Relaxed structures from a DFT study of an O vacancy near the interface of amorphous Al2O3 on amorphous InGa3Zn2O8

They can include metastable forms and reference structures, such as a clean host or a free molecule. Learned potentials proposed many of the starting structures, and made any amorphous part.

A reaction's end (Al52Ga30H2In10O157Zn20, charge +2), relaxed in r2SCAN:
271
Lattice="11 0 0 0 11 0 0 0 25.3497" pbc="T T T"
Ga 8.333 3.948 0.245
O 7.887 9.438 0.209
O 0.278 9.921 0.282
In 2.497 3.934 0.432
O 5.497 7.292 0.509
Zn 7.605 0.409 0.736
Zn 3.557 0.694 0.708
Ga 9.595 9.119 0.947
Ga 5.516 5.297 0.962
Ga 3.473 7.429 0.953
O 3.673 5.535 1.059
O 8.922 5.524 1.101
O 1.56 7.748 1.126
O 5.785 3.278 1.243
In 0.001 6.218 1.271
O 8.984 2.87 1.617
O 2.998 2.33 1.675
Zn 10.925 2.885 1.716
O 3.293 10.091 1.713
O 0.362 1.004 1.784
Zn 1.435 9.729 1.91
O 8.992 10.595 2.126
O 6.284 0.402 2.177
O 0.809 4.478 2.307
O 9.869 7.821 2.33
Ga 6.036 2.138 2.637
Zn 8.279 6.43 2.747
O 5.984 5.616 2.761
O 3.947 7.83 2.758
O 7.229 8.059 2.949
Ga 10.285 0.397 3.193
Zn 8.71 3.697 3.304
Ga 5.626 7.376 3.406
Ga 3.847 9.868 3.442
Ga 2.83 2.037 3.461
In 7.29 10.053 3.461
O 0.38 9.845 3.604
O 0.932 6.73 3.808
O 7.285 2.49 3.941
O 4.645 2.579 3.865
Zn 4.796 4.625 3.898
Ga 10.701 8.087 3.975
O 2.869 0.355 4.11
Ga 1.277 4.823 4.072
O 10.004 1.905 4.28
O 8.69 5.289 4.291
Zn 2.773 7.153 4.268
O 5.427 9.717 4.364
O 1.762 2.969 4.58
O 3.111 5.249 4.647
O 8.685 10.709 4.901
O 2.954 8.913 5.017
Zn 1.617 10.361 5.137
Ga 8.303 1.549 5.213
O 5.204 7.231 5.205
Ga 5.478 2.475 5.57
O 5.894 4.287 5.602
O 10.027 8.011 5.648
O 0.516 4.722 5.811
Zn 10.683 2.938 5.887
Ga 4.603 8.849 5.991
O 6.635 1.141 6.076
In 7.795 5.023 6.214
Zn 4.777 5.856 6.423
O 8.732 2.894 6.498
In 2.425 3.863 6.54
Zn 10.743 6.335 6.611
O 4.043 2.446 6.739
In 9.121 9.595 6.688
O 0.557 10.302 6.69
O 4.524 10.453 6.982
O 7.088 9.175 7.199
O 0.94 2.465 7.439
Ga 6.304 10.821 7.37
O 9.18 5.757 7.495
O 1.318 7.067 7.491
O 3.613 5.094 7.746
O 6.301 6.004 7.656
Zn 1.499 0.595 7.772
O 4.206 8.05 7.786
Ga 0.844 8.76 7.786
O 8.857 0.276 8.047
Ga 4.439 1.924 8.452
In 8.034 2.222 8.481
O 10.103 8.908 8.512
O 6.124 1.171 8.686
Zn 2.882 6.712 8.705
Ga 3.854 9.793 8.673
In 6.18 7.824 8.773
O 3.141 0.747 8.902
O 2.024 9.541 8.908
Ga 5.452 4.83 8.958
O 7.126 3.997 9.108
Ga 0.363 2.734 9.219
Zn 8.778 5.121 9.254
O 9.642 3.216 9.526
O 5.482 9.702 9.622
O 0.249 0.866 9.703
O 4.503 3.296 9.667
Ga 9.605 10.887 9.744
O 1.622 3.95 9.808
Ga 9.498 7.902 9.935
O 4.842 6.302 9.956
O 7.775 7.311 9.99
Zn 1.904 0.047 10.374
O 10.064 6.224 10.378
O 8.22 0.96 10.546
Zn 6.309 0.224 10.552
O 2.12 6.932 10.627
Ga 3.08 3.338 10.82
O 9.802 9.459 11.012
In 0.766 5.406 11.159
O 2.987 9.808 11.33
O 2.457 1.752 11.546
In 9.14 2.537 11.648
Zn 7.855 6.258 11.724
Ga 4.424 6.351 11.754
Ga 2.191 8.296 11.899
O 10.993 3.502 11.963
O 3.517 4.665 12.047
O 5.338 1.001 12.054
O 8.232 4.412 12.161
O 6.083 6.835 12.412
Zn 3.689 0.164 12.513
Ga 1.09 1.54 12.826
O 10.309 1.067 12.856
Ga 9.854 9.066 12.852
O 3.499 7.471 12.973
O 8.515 7.778 12.977
O 0.644 8.312 13.021
O 0.635 5.62 13.296
Ga 6.192 1.82 13.416
O 1.995 0.059 13.526
Ga 6.747 8.189 13.507
O 8.037 2.077 13.646
O 5.982 3.633 13.69
Al 0.058 4.025 13.664
Al 7.83 4.035 13.837
Zn 4.092 4.089 13.759
O 6.564 9.973 13.783
O 1.298 2.847 14.087
Al 0.724 7.034 14.292
O 9.697 9.979 14.445
Ga 9.455 0.897 14.599
O 9.574 4.001 14.614
O 7.51 5.553 14.799
Al 3.754 7.482 14.784
O 4.2 5.67 15.018
O 5.535 1.298 15.126
O 5.745 7.551 15.061
O 3.382 9.258 15.175
Al 2.042 10.456 15.152
O 2.115 6.777 15.301
O 10.349 7.255 15.349
Al 6.493 10.774 15.32
O 3.328 3.388 15.522
Al 5.881 5.711 15.588
Al 8.798 6.444 15.712
Al 1.503 2.471 15.845
O 8.081 0.305 15.935
O 10.591 1.857 15.91
Al 2.602 5.104 15.906
O 2.398 0.94 16.047
Al 9.95 8.96 15.954
O 0.696 9.66 16.044
O 8.239 8.145 16.104
Al 4.84 2.648 16.151
O 0.936 4.225 16.206
Al 9.873 3.511 16.393
O 5.859 4.075 16.456
O 5.767 9.748 16.541
Al 6.514 8.114 16.666
Al 4.088 9.365 16.825
O 8.151 2.813 16.927
O 9.024 5.134 16.936
O 6.668 6.328 17.187
O 4.199 7.667 17.154
Al 7.371 4.34 17.336
Al 7.99 1.162 17.488
O 4.478 1.943 17.697
O 2.751 5.294 17.656
O 2.891 10.225 17.708
Al 1.191 9.588 17.762
Al 2.911 1.054 17.912
O 1.642 2.409 17.87
O 10.172 9.014 18.011
O 10.407 3.441 18.217
Al 1.268 4.322 18.207
Al 2.971 6.962 18.199
O 1.487 7.939 18.257
H 8.02 8.643 18.331
O 6.623 0.514 18.394
O 9.39 0.911 18.504
O 0.209 5.717 18.547
O 7.067 8.48 18.465
Al 0 1.785 18.562
O 0.643 10.997 18.723
Al 9.581 5.011 18.927
Al 7.323 6.619 18.916
Al 10.814 7.391 18.927
O 9.051 6.811 19.049
O 7.559 4.726 19.068
Al 9.749 10.335 19.216
Al 5.292 1.454 19.262
O 4.823 9.326 19.59
O 3.586 0.822 19.686
Al 6.534 9.994 19.675
H 8.232 10.019 19.735
O 3.559 6.798 19.847
O 1.929 4.265 20.056
O 6.048 6.411 20.107
O 6.067 2.868 20.165
O 0.547 1.859 20.283
Al 6.187 4.65 20.549
Al 0.911 0.109 20.574
Al 5.005 7.802 20.607
O 2.033 9.713 20.585
O 6.007 0.423 20.717
O 9.86 4.714 20.669
O 0.211 7.466 20.666
Al 3.737 10.279 20.699
Al 3.012 5.465 20.84
O 10.314 10.345 20.878
Al 1.359 3.051 21.224
O 6.615 8.808 21.181
O 4.435 4.527 21.401
Al 6.773 1.824 21.482
Al 0.125 5.809 21.539
Al 1.714 8.15 21.532
O 3.733 8.462 21.794
O 1.901 6.307 21.936
O 8.382 2.424 21.974
O 7.237 4.864 22.044
Al 8.951 4.257 22.146
O 0.999 0.352 22.343
O 2.699 2.422 22.254
O 0.502 4.021 22.397
O 3.946 10.976 22.467
Al 4.185 3.285 22.64
Al 7.392 9.447 22.585
Al 10.576 10.188 22.683
O 5.633 2.232 22.836
O 9.837 5.995 22.791
O 7.281 0.231 22.938
O 9.096 9.067 22.885
O 5.149 6.64 23.029
O 0.813 8.802 23.036
Al 2.488 0.807 23.052
Al 5.46 0.234 23.398
Al 6.604 5.834 23.397
Al 4.338 8.112 23.402
Al 8.6 1.568 23.542
Al 9.361 7.446 23.601
O 5.803 9.286 23.775
O 9.315 3.69 23.947
O 9.999 0.546 23.974
O 7.624 7.193 23.983
Al 0.086 3.988 24.083
O 4.118 3.515 24.387
O 3.043 8.211 24.583
O 2.137 0.567 24.719
O 6.63 4.686 24.804
Al 1.146 8.44 24.779
O 7.534 2.045 24.907
Al 5.717 2.656 24.862
O 5.145 0.919 24.977
O 0.953 5.208 24.989
O 10.351 7.709 25.03
O 0.585 2.633 25.101
Al 6.685 8.282 25.078
Al 0.438 0.786 25.272

A reaction's end (Al52Ga30H2In10O157Zn20, charge +2), relaxed in r2SCAN:
271
Lattice="11 0 0 0 11 0 0 0 25.3497" pbc="T T T"
Ga 8.267 3.942 0.241
O 7.849 9.45 0.2
O 0.235 9.923 0.279
In 2.451 3.923 0.417
O 5.413 7.272 0.365
Zn 7.558 0.416 0.719
Zn 3.512 0.697 0.689
Ga 5.47 5.306 0.935
Ga 3.408 7.414 0.948
Ga 9.556 9.124 0.945
O 3.625 5.525 1.05
O 8.856 5.529 1.068
O 1.51 7.75 1.128
O 5.766 3.305 1.228
In 10.949 6.215 1.27
O 8.947 2.881 1.616
O 2.969 2.331 1.665
Zn 10.887 2.886 1.717
O 3.251 10.098 1.702
O 0.324 1.005 1.784
Zn 1.393 9.74 1.906
O 8.958 10.604 2.115
O 6.252 0.423 2.173
O 0.753 4.485 2.313
O 9.823 7.819 2.331
Ga 6.014 2.162 2.626
O 5.947 5.653 2.728
Zn 8.218 6.436 2.723
O 3.917 7.831 2.734
O 7.173 8.083 2.865
Ga 10.245 0.4 3.2
Zn 8.693 3.711 3.304
Ga 5.592 7.41 3.412
Ga 3.816 9.876 3.428
In 7.264 10.066 3.446
Ga 2.812 2.048 3.456
O 0.347 9.849 3.602
O 0.9 6.736 3.805
O 7.26 2.51 3.935
O 4.623 2.602 3.851
Zn 4.778 4.652 3.887
Ga 10.667 8.089 3.971
O 2.855 0.365 4.106
Ga 1.248 4.828 4.07
O 9.979 1.923 4.276
O 8.653 5.314 4.274
Zn 2.74 7.16 4.258
O 5.403 9.687 4.334
O 1.742 2.977 4.575
O 3.085 5.26 4.631
O 8.673 10.721 4.878
O 2.933 8.918 5.004
Zn 1.595 10.37 5.127
Ga 8.278 1.562 5.205
O 5.186 7.231 5.207
Ga 5.465 2.493 5.555
O 5.879 4.307 5.586
O 9.996 8.02 5.644
O 0.492 4.729 5.808
Zn 10.663 2.943 5.896
O 6.606 1.135 6.041
Ga 4.575 8.848 5.99
In 7.781 5.037 6.209
Zn 4.763 5.857 6.434
O 8.705 2.905 6.494
In 2.408 3.876 6.536
Zn 10.729 6.349 6.61
O 4.035 2.466 6.731
In 9.116 9.619 6.683
O 0.54 10.316 6.681
O 4.509 10.457 6.966
O 7.084 9.192 7.188
O 0.933 2.477 7.441
Ga 6.287 10.832 7.36
O 9.169 5.758 7.49
O 1.305 7.086 7.478
O 3.584 5.113 7.744
O 6.293 6.007 7.659
Zn 1.492 0.601 7.777
O 4.198 8.059 7.792
Ga 0.832 8.776 7.782
O 8.868 0.298 8.038
Ga 4.438 1.948 8.445
In 8.043 2.238 8.492
O 10.093 8.927 8.512
O 6.127 1.195 8.665
Zn 2.863 6.721 8.707
Ga 3.85 9.809 8.67
In 6.182 7.839 8.771
O 3.149 0.762 8.897
O 2.015 9.572 8.889
Ga 5.472 4.846 8.983
O 7.139 4.012 9.136
Ga 0.374 2.748 9.229
Zn 8.785 5.137 9.259
O 9.654 3.232 9.532
O 5.492 9.729 9.597
O 0.261 0.878 9.701
O 4.508 3.318 9.661
Ga 9.618 10.897 9.735
O 1.635 3.963 9.818
Ga 9.5 7.922 9.944
O 4.866 6.321 9.971
O 7.777 7.33 9.991
Zn 1.915 0.062 10.378
O 10.066 6.239 10.376
Zn 6.32 0.242 10.541
O 8.232 0.974 10.536
O 2.108 6.944 10.614
Ga 3.097 3.358 10.834
O 9.829 9.478 11.011
In 0.764 5.414 11.161
O 3.007 9.809 11.309
O 2.473 1.764 11.543
In 9.149 2.544 11.661
Zn 7.885 6.283 11.745
Ga 4.476 6.36 11.776
Ga 2.219 8.295 11.897
O 5.354 1.028 12.04
O 0.013 3.491 11.967
O 3.561 4.676 12.058
O 8.271 4.436 12.183
Zn 3.716 0.169 12.493
O 6.12 6.843 12.452
Ga 1.109 1.545 12.826
O 10.329 1.067 12.862
Ga 9.89 9.082 12.853
O 3.528 7.475 12.974
O 8.542 7.811 12.972
O 0.672 8.303 13.021
O 0.643 5.608 13.291
Ga 6.216 1.834 13.408
O 2.027 0.062 13.509
O 8.06 2.075 13.634
Ga 6.785 8.201 13.56
O 6.026 3.643 13.707
Al 0.068 4.015 13.67
Zn 4.162 4.141 13.777
O 6.572 9.999 13.763
Al 7.851 4.064 13.858
O 1.304 2.837 14.105
Al 0.755 7.017 14.288
O 9.761 9.988 14.453
Ga 9.469 0.894 14.601
O 9.592 3.961 14.631
O 7.544 5.58 14.829
Al 3.798 7.485 14.796
O 4.27 5.699 15.041
O 5.555 1.335 15.124
O 5.809 7.618 15.126
Al 2.094 10.457 15.132
O 3.433 9.265 15.15
O 2.153 6.759 15.285
Al 6.486 10.796 15.296
O 10.392 7.218 15.358
O 3.373 3.405 15.524
Al 5.935 5.819 15.671
Al 8.817 6.46 15.772
O 8.076 0.316 15.913
Al 1.54 2.474 15.852
Al 2.654 5.111 15.925
Al 10.025 8.935 15.935
O 2.435 0.939 16.038
O 10.607 1.832 15.962
O 0.776 9.622 16.019
O 8.326 8.197 16.074
Al 4.896 2.698 16.165
O 0.99 4.213 16.235
Al 9.861 3.482 16.411
O 5.882 4.15 16.514
O 5.789 9.799 16.557
Al 6.697 8.255 16.799
Al 4.131 9.331 16.8
O 9.054 5.101 16.943
O 8.131 2.792 16.972
O 4.178 7.64 17.136
O 6.783 6.425 17.226
Al 7.4 4.357 17.391
Al 7.968 1.124 17.484
O 4.533 1.935 17.694
O 2.805 5.266 17.681
Al 1.276 9.525 17.732
O 2.943 10.208 17.69
Al 2.963 1.038 17.89
O 1.668 2.374 17.876
O 10.287 8.942 17.946
O 10.4 3.4 18.223
Al 1.314 4.287 18.203
Al 3.039 6.927 18.246
O 1.553 7.897 18.293
O 6.655 0.452 18.454
O 9.368 0.802 18.486
Al 0 1.754 18.505
O 0.258 5.658 18.564
O 7.112 8.616 18.557
O 0.652 10.948 18.683
Al 9.593 4.999 18.929
Al 7.396 6.843 18.949
Al 10.882 7.334 18.916
O 9.138 6.793 18.979
O 7.611 4.728 19.106
Al 9.932 10.261 19.055
Al 5.306 1.437 19.279
Al 6.386 9.9 19.631
O 3.599 0.788 19.669
O 4.727 9.231 19.681
O 3.58 6.743 19.908
O 1.938 4.212 20.065
O 6.101 6.429 20.097
O 0.508 1.818 20.247
O 6.081 2.855 20.161
Al 6.261 4.657 20.489
Al 0.843 0.083 20.562
O 1.959 9.706 20.581
O 5.995 0.394 20.725
O 9.861 4.735 20.688
O 0.218 7.428 20.678
Al 3.671 10.242 20.716
Al 4.994 7.704 20.758
O 10.194 10.292 20.792
Al 3.007 5.409 20.866
Al 1.321 3.008 21.205
H 8.713 7.029 21.187
O 6.664 8.895 21.185
H 8.071 7.367 21.338
O 4.445 4.504 21.419
Al 6.769 1.8 21.481
Al 0.139 5.774 21.571
Al 1.705 8.126 21.556
O 3.62 8.484 21.84
O 8.377 2.417 21.953
O 7.24 4.848 22.04
O 1.897 6.26 21.964
Al 8.941 4.229 22.138
O 2.66 2.38 22.23
O 0.912 0.332 22.318
O 0.476 3.965 22.397
O 3.893 10.972 22.47
Al 4.15 3.246 22.614
Al 7.375 9.513 22.624
O 5.213 6.797 22.746
Al 10.518 10.173 22.678
O 5.599 2.207 22.822
O 9.894 5.939 22.884
O 9.069 9.085 22.932
O 7.261 0.277 22.96
Al 2.418 0.781 23.035
O 0.763 8.793 23.035
Al 6.563 5.861 23.329
Al 5.418 0.275 23.378
Al 4.309 8.15 23.419
Al 8.597 1.638 23.563
Al 9.335 7.426 23.598
O 5.775 9.315 23.776
O 9.275 3.632 23.944
O 9.962 0.564 23.982
O 7.594 7.188 23.975
Al 0.041 4.006 24.079
O 4.066 3.506 24.361
O 2.995 8.186 24.579
O 2.08 0.56 24.703
O 6.544 4.71 24.745
Al 1.093 8.437 24.782
O 7.484 2.078 24.913
Al 5.669 2.672 24.851
O 5.106 0.933 24.973
O 0.917 5.214 24.993
O 10.305 7.71 25.039
O 0.551 2.646 25.104
Al 6.66 8.288 25.067
Al 0.389 0.793 25.273

A reaction's end (Al52Ga30H2In10O157Zn20, charge +2), relaxed in r2SCAN:
271
Lattice="11 0 0 0 11 0 0 0 25.3497" pbc="T T T"
O 7.852 9.431 0.169
Ga 8.237 4.06 0.286
O 0.24 9.909 0.305
In 2.473 3.883 0.399
O 5.412 7.235 0.395
Zn 7.557 0.371 0.72
Zn 3.488 0.638 0.708
Ga 5.473 5.277 0.931
Ga 3.399 7.376 0.984
Ga 9.55 9.105 0.961
O 3.626 5.484 1.051
O 8.884 5.598 1.095
O 5.828 3.263 1.166
O 1.496 7.727 1.167
In 10.968 6.204 1.309
O 8.907 2.915 1.574
O 2.99 2.296 1.655
Zn 10.856 2.874 1.73
O 3.247 10.037 1.71
O 0.307 1.002 1.799
Zn 1.39 9.696 1.943
O 8.956 10.59 2.11
O 6.254 0.402 2.178
O 0.745 4.458 2.319
O 9.835 7.83 2.357
Ga 6.034 2.151 2.608
O 5.956 5.616 2.727
Zn 8.243 6.455 2.773
O 3.917 7.787 2.759
O 7.164 8.078 2.841
Ga 10.236 0.376 3.227
Zn 8.706 3.689 3.32
Ga 5.601 7.377 3.421
Ga 3.829 9.838 3.438
Ga 2.836 2.035 3.455
In 7.271 10.056 3.466
O 0.363 9.847 3.627
O 4.647 2.595 3.835
O 0.91 6.72 3.804
O 7.273 2.49 3.924
Zn 4.794 4.643 3.914
Ga 10.69 8.082 3.993
O 2.887 0.345 4.092
Ga 1.257 4.802 4.072
O 9.979 1.946 4.252
O 8.668 5.3 4.282
Zn 2.745 7.135 4.311
O 5.418 9.646 4.337
O 1.756 2.952 4.57
O 3.089 5.236 4.623
O 8.727 10.72 4.855
O 2.958 8.901 5.022
Zn 1.637 10.376 5.145
Ga 8.291 1.553 5.207
O 5.211 7.196 5.223
Ga 5.491 2.468 5.547
O 5.912 4.284 5.594
O 10.003 8.008 5.652
O 0.503 4.716 5.805
Zn 10.676 2.932 5.916
O 6.621 1.089 6.011
Ga 4.609 8.823 6.008
In 7.809 5.024 6.226
O 8.719 2.889 6.494
In 2.424 3.865 6.538
Zn 4.804 5.825 6.473
Zn 10.765 6.346 6.627
O 4.061 2.457 6.719
In 9.152 9.618 6.693
O 0.577 10.314 6.688
O 4.538 10.44 6.965
O 7.12 9.182 7.184
O 0.965 2.469 7.439
Ga 6.313 10.818 7.382
O 9.205 5.745 7.489
O 1.35 7.096 7.458
O 3.572 5.114 7.727
O 6.329 5.98 7.693
Zn 1.519 0.594 7.807
O 4.246 8.051 7.817
Ga 0.877 8.78 7.797
O 8.92 0.295 8.04
Ga 4.477 1.966 8.438
In 8.104 2.233 8.511
O 10.136 8.92 8.502
O 6.173 1.216 8.646
Zn 2.908 6.713 8.7
Ga 3.891 9.817 8.683
In 6.217 7.83 8.799
O 3.203 0.765 8.897
O 2.058 9.576 8.909
Ga 5.584 4.838 9.068
Ga 0.458 2.753 9.248
O 7.234 4.008 9.185
Zn 8.87 5.142 9.28
O 9.734 3.238 9.512
O 5.561 9.761 9.57
O 0.33 0.875 9.693
O 4.574 3.323 9.665
Ga 9.671 10.918 9.748
O 1.738 3.962 9.797
Ga 9.538 7.929 9.937
O 4.937 6.293 10.026
O 7.825 7.31 9.994
O 10.174 6.267 10.314
Zn 1.997 0.087 10.41
Zn 6.367 0.283 10.549
O 8.291 1.009 10.526
O 2.238 6.957 10.616
Ga 3.175 3.36 10.862
O 9.844 9.483 10.999
In 0.861 5.449 11.11
O 3.09 9.824 11.331
O 2.546 1.76 11.544
In 9.22 2.606 11.639
Ga 4.476 6.322 11.837
Zn 7.862 6.296 11.758
O 0.103 3.55 11.906
Ga 2.286 8.314 11.911
O 5.428 1.036 12.066
O 8.302 4.468 12.148
O 3.63 4.622 12.135
O 6.119 6.861 12.475
Zn 3.817 0.14 12.564
O 10.425 1.126 12.797
Ga 1.211 1.558 12.849
Ga 9.914 9.062 12.835
O 3.535 7.474 13.029
O 8.532 7.827 12.97
O 0.715 8.338 12.991
O 0.815 5.668 13.233
Ga 6.258 1.879 13.448
O 2.107 0.084 13.556
O 8.134 2.127 13.593
Al 0.217 4.081 13.589
Ga 6.768 8.215 13.576
O 6.08 3.686 13.675
Al 7.934 4.078 13.848
O 6.514 9.987 13.819
Zn 4.168 3.997 13.901
O 1.44 2.898 14.082
Al 0.805 7.055 14.273
O 9.787 10.029 14.385
Ga 9.545 0.947 14.509
O 9.733 4.16 14.498
O 7.553 5.576 14.818
Al 3.78 7.488 14.867
O 4.228 5.668 15.049
O 5.513 1.321 15.109
O 5.764 7.597 15.142
O 10.375 7.31 15.245
O 3.423 9.279 15.213
Al 2.08 10.46 15.18
Al 6.485 10.818 15.343
O 2.138 6.767 15.352
Al 5.907 5.743 15.615
O 3.411 3.339 15.693
Al 8.83 6.53 15.682
O 8.137 0.357 15.795
O 10.649 1.913 15.835
Al 1.597 2.477 15.867
Al 9.987 8.99 15.889
Al 2.674 5.091 15.972
O 0.732 9.632 16.027
O 2.371 0.901 16.143
O 8.276 8.236 16.053
O 0.966 4.239 16.218
Al 10.063 3.711 16.267
Al 5.006 2.535 16.445
O 8.355 3.092 16.46
O 5.87 4.113 16.507
O 5.784 9.85 16.648
Al 6.608 8.191 16.76
O 9.178 5.302 16.92
Al 4.097 9.365 16.875
Al 8.164 1.506 17.109
O 6.778 6.335 17.147
Al 7.473 4.454 17.209
O 4.132 7.654 17.164
O 6.535 1.711 17.581
O 2.74 5.274 17.727
Al 1.149 9.52 17.766
O 2.864 10.163 17.791
O 1.548 2.409 17.902
O 4.224 1.91 17.995
O 10.216 8.985 17.967
Al 2.722 0.983 18.069
O 10.351 3.485 18.169
Al 1.257 4.304 18.261
Al 2.957 6.947 18.26
O 1.452 7.884 18.305
O 9.268 0.983 18.374
Al 10.898 1.833 18.512
O 6.813 8.396 18.515
O 0.226 5.69 18.7
O 0.514 10.995 18.652
Al 9.536 5.028 18.908
Al 7.298 6.713 18.904
Al 5.641 1.691 19.039
O 7.601 4.679 18.987
Al 10.768 7.376 18.969
Al 9.633 10.351 18.993
O 9.031 6.812 19.098
H 8.158 9.968 19.523
Al 6.44 9.623 19.744
O 4.675 9.222 19.799
O 2.819 0.637 19.942
O 3.515 6.716 19.925
O 6.228 0.405 20.126
O 1.898 4.148 20.084
O 6.037 6.321 20.102
O 0.323 1.861 20.277
O 6.151 2.845 20.283
Al 1.091 0.173 20.417
Al 6.258 4.609 20.517
O 1.742 9.49 20.568
O 9.78 4.682 20.662
Al 3.449 10.068 20.749
O 0.046 7.444 20.753
Al 4.929 7.604 20.799
O 10.081 10.645 20.843
H 9.839 0.592 20.928
Al 2.955 5.353 20.855
Al 1.256 2.972 21.229
O 6.578 8.648 21.257
O 4.409 4.466 21.412
Al 6.79 1.587 21.485
Al 0.014 5.758 21.502
Al 1.583 8.029 21.589
O 1.781 6.183 21.921
O 3.503 8.408 21.887
O 8.392 2.325 21.996
Al 8.931 4.199 22.131
O 7.24 4.832 22.058
O 0.978 0.298 22.243
O 2.612 2.418 22.301
O 0.333 3.901 22.399
O 3.884 10.914 22.416
Al 4.167 3.202 22.602
Al 7.35 9.313 22.637
O 7.034 0.079 22.656
Al 10.584 10.205 22.712
O 5.565 2.089 22.789
O 5.141 6.729 22.77
O 9.112 9.094 22.847
O 9.793 5.929 22.852
Al 2.44 0.777 23.011
O 0.736 8.773 23.085
Al 6.572 5.891 23.308
Al 5.364 0.126 23.395
Al 4.245 8.087 23.442
Al 9.364 7.457 23.569
Al 8.764 1.808 23.659
O 7.559 7.322 23.848
O 5.68 9.251 23.835
O 10.016 0.579 23.977
O 9.261 3.615 24.003
Al 0.049 3.997 24.101
O 4.135 3.47 24.361
O 2.959 8.128 24.62
O 2.085 0.531 24.682
O 7.46 1.923 24.842
Al 5.667 2.524 24.823
O 6.638 4.814 24.775
Al 1.081 8.413 24.82
O 5.071 0.826 24.974
O 0.925 5.205 24.998
O 10.288 7.698 25.048
O 0.563 2.632 25.117
Al 6.621 8.285 25.099
Al 0.423 0.775 25.308
